Relaxed point defects in ZrNi4Ge2 (P42/mnm)

Each is one defect in a periodic cell, named by the atoms that it adds and removes. Nearby atoms may have rearranged, and its site needn't be the most stable one. Unless it was free, the lattice is the bulk crystal's, which may come from another functional.

One interstitial C atom (CGe16Ni32Zr8), relaxed in LDA with the lattice free:
57
Lattice="-6.9707 -6.8855 0 -6.957 6.8717 0 0.0068 6.8786 -7.4632" pbc="T T T"
Ni -11.079 5.815 -7.455
Ni -2.803 7.903 -7.46
Ni -9.83 7.964 -7.454
Ni -4.783 0.57 -5.6
Ge -8.45 1.459 -5.6
Ni -6.344 2.445 -5.6
Zr -10.375 3.435 -5.6
Zr -3.48 3.381 -5.6
Ni -7.606 4.509 -5.6
Ge -12.458 5.268 -5.6
Ge -5.449 5.409 -5.6
Ni -2.437 6.228 -5.6
Ni -9.314 6.315 -5.6
Ni -4.498 7.533 -5.6
C -10.035 8.018 -5.6
Ge -8.105 8.479 -5.6
Ni -6.104 9.445 -5.6
Ni -7.642 11.307 -5.6
Zr -6.98 -0.038 -3.734
Ni -9.774 1.017 -3.739
Ni -2.873 1.093 -3.745
Ge -11.897 1.949 -3.716
Ge -5.074 1.972 -3.701
Ni -7.992 2.797 -3.737
Ni -1.037 2.82 -3.679
Ni -12.881 4.08 -3.68
Ni -5.932 4.111 -3.736
Ge -8.928 4.928 -3.736
Ge -1.999 4.925 -3.732
Ni -11.079 5.815 -3.744
Ni -4.129 5.856 -3.734
Zr -6.92 6.874 -3.693
Ni -6.335 -4.472 -1.897
Ni -7.612 -2.378 -1.864
Ge -5.447 -1.474 -1.868
Ni -9.418 -0.643 -1.859
Ni -2.454 -0.636 -1.877
Ni -11.478 0.641 -1.858
Ni -4.514 0.648 -1.878
Ge -8.464 1.472 -1.879
Ge -1.5 1.479 -1.856
Zr -10.434 3.437 -1.865
Zr -3.47 3.444 -1.87
Ni -7.605 4.501 -1.872
Ge -5.441 5.405 -1.867
Ni -6.328 2.406 -1.839
Ni -8.001 2.813 -0.057
Ni -5.918 4.086 -0.056
Ge -5.08 -4.907 -0.035
Ni -7.998 -4.082 0.001
Ni -5.939 -2.767 0
Ge -8.935 -1.951 0
Ge -2.006 -1.953 -0.004
Ni -4.136 -1.023 -0.002
Zr -6.927 -0.005 -0.043
Ge -4.933 1.956 -0.02
Zr -6.973 6.841 -0.002
